Relaxed structures: Pm-3m FeCo(110) on R-3m B(11-20)

3 cells of FeCo(110) on 1 of B(11-20), with [1-1-1] along [1-10-1]; the film is strained by +4.3% and +0.0% in the plane and −2.3% along its normal. The learned potential PET-MAD placed the film on the substrate, for up to three pairs of terminations. DFT then relaxed up to 6 Å on each side of the interface, with the rest of the substrate held and the rest of the film rigid, and the same atoms of each slab alone.

The interface (84 B, 18 Co and 18 Fe atoms), relaxed in r2SCAN+rVV10:
120
Lattice="5.0373 0 0 0.2787 7.0191 0 0 0 43.2" pbc="T T F"
B 0.835 3.04 7.441
B 4.486 3.967 7.435
B 4.484 2.414 7.96
B 0.832 4.593 7.963
B 0.917 1.841 8.791
B 1.855 3.441 8.756
B 3.467 3.571 8.754
B 4.403 5.17 8.787
B 1.769 0.564 9.633
B 4.357 2.305 9.634
B 0.964 4.705 9.638
B 3.55 6.45 9.635
B 3.358 1.127 10.25
B 0.875 2.989 10.185
B 4.447 4.022 10.178
B 1.964 5.889 10.248
B 0.84 0.085 11.136
B 1.862 1.534 11.136
B 3.457 5.478 11.138
B 4.479 6.931 11.139
B 3.372 1.17 12.008
B 1.945 5.848 12.004
B 0.859 2.991 12.133
B 4.457 4.028 12.133
B 1.799 0.519 12.571
B 3.517 6.5 12.571
B 4.334 2.331 12.705
B 0.982 4.688 12.705
B 0.823 1.96 13.576
B 1.828 3.439 13.576
B 3.488 3.58 13.576
B 4.494 5.06 13.576
B 4.334 2.331 14.447
B 0.982 4.688 14.447
B 1.799 0.519 14.581
B 3.517 6.5 14.581
B 0.859 2.991 15.019
B 4.457 4.028 15.019
B 3.361 1.179 15.153
B 1.955 5.84 15.153
B 0.83 0.07 16.024
B 1.836 1.55 16.024
B 3.481 5.469 16.024
B 4.487 6.949 16.024
B 3.361 1.179 16.895
B 1.955 5.84 16.895
B 0.859 2.991 17.029
B 4.457 4.028 17.029
B 1.799 0.519 17.467
B 3.517 6.5 17.467
B 4.334 2.331 17.601
B 0.982 4.688 17.601
B 0.823 1.96 18.472
B 1.828 3.439 18.472
B 3.488 3.58 18.472
B 4.494 5.06 18.472
B 4.334 2.331 19.343
B 0.982 4.688 19.343
B 1.799 0.519 19.477
B 3.517 6.5 19.477
B 0.857 2.993 19.916
B 4.459 4.027 19.916
B 3.366 1.184 20.059
B 1.95 5.835 20.059
B 0.832 0.064 20.914
B 1.847 1.531 20.912
B 3.469 5.488 20.912
B 4.484 6.954 20.914
B 3.355 1.153 21.831
B 1.96 5.864 21.832
B 0.844 2.999 21.873
B 4.467 4.019 21.873
B 1.768 0.535 22.387
B 3.546 6.484 22.387
B 4.345 2.311 22.557
B 0.966 4.708 22.558
B 0.919 1.812 23.218
B 4.393 5.205 23.218
B 1.833 3.405 23.274
B 3.477 3.611 23.272
B 4.426 2.533 24.321
B 0.883 4.492 24.318
B 1.166 2.645 24.694
B 4.151 4.364 24.688
Fe 1.832 1.114 25.993
Co 4.332 1.195 26.008
Co 2.673 3.513 26.02
Co 1.051 5.837 26.021
Fe 3.546 5.913 25.987
Fe 0.156 3.523 26.19
Fe 0.022 0.004 27.999
Co 2.542 0.003 28.01
Co 0.982 2.315 28.04
Fe 3.479 2.333 27.977
Fe 1.881 4.692 27.982
Co 4.375 4.712 28.042
Fe 1.76 1.169 30.001
Co 4.273 1.174 29.991
Fe 0.163 3.514 29.986
Co 2.682 3.513 29.989
Co 1.091 5.856 29.992
Fe 3.603 5.86 30.003
Fe 0.019 0.001 31.975
Co 2.537 0.001 31.975
Co 0.951 2.341 31.975
Fe 3.47 2.341 31.975
Fe 1.883 4.681 31.975
Co 4.402 4.681 31.975
Fe 1.744 1.171 33.929
Co 4.263 1.171 33.929
Fe 0.158 3.511 33.929
Co 2.677 3.511 33.929
Co 1.09 5.851 33.929
Fe 3.609 5.851 33.929
Fe 0.019 0.001 35.882
Co 2.537 0.001 35.882
Co 0.951 2.341 35.882
Fe 3.47 2.341 35.882
Fe 1.883 4.681 35.882
Co 4.402 4.681 35.882

The strained slab of Pm-3m FeCo(110) alone (18 Co and 18 Fe atoms), relaxed in r2SCAN+rVV10:
36
Lattice="5.0373 0 0 0.2787 7.0191 0 0 0 23.04" pbc="T T F"
Fe 1.723 1.168 6.567
Co 4.242 1.169 6.618
Co 2.656 3.508 6.618
Fe 5.174 3.508 6.567
Co 1.07 5.848 6.618
Fe 3.588 5.848 6.567
Co 2.518 0 8.532
Fe 5.037 0 8.507
Co 0.932 2.339 8.532
Fe 3.45 2.339 8.507
Fe 1.864 4.679 8.507
Co 4.383 4.679 8.532
Fe 1.723 1.168 10.512
Co 4.241 1.168 10.518
Co 2.655 3.507 10.518
Fe 5.174 3.507 10.512
Co 1.069 5.847 10.518
Fe 3.587 5.847 10.512
Co 0.93 2.338 12.497
Fe 3.449 2.338 12.497
Fe 1.863 4.678 12.497
Co 4.381 4.678 12.497
Co 2.795 7.018 12.497
Fe 5.314 7.018 12.497
Fe 1.723 1.168 14.45
Co 4.242 1.168 14.45
Co 2.656 3.508 14.45
Fe 5.175 3.508 14.45
Co 1.07 5.848 14.45
Fe 3.588 5.848 14.45
Co 0.93 2.338 16.403
Fe 3.449 2.338 16.403
Fe 1.863 4.678 16.403
Co 4.381 4.678 16.403
Co 2.795 7.018 16.403
Fe 5.314 7.018 16.403
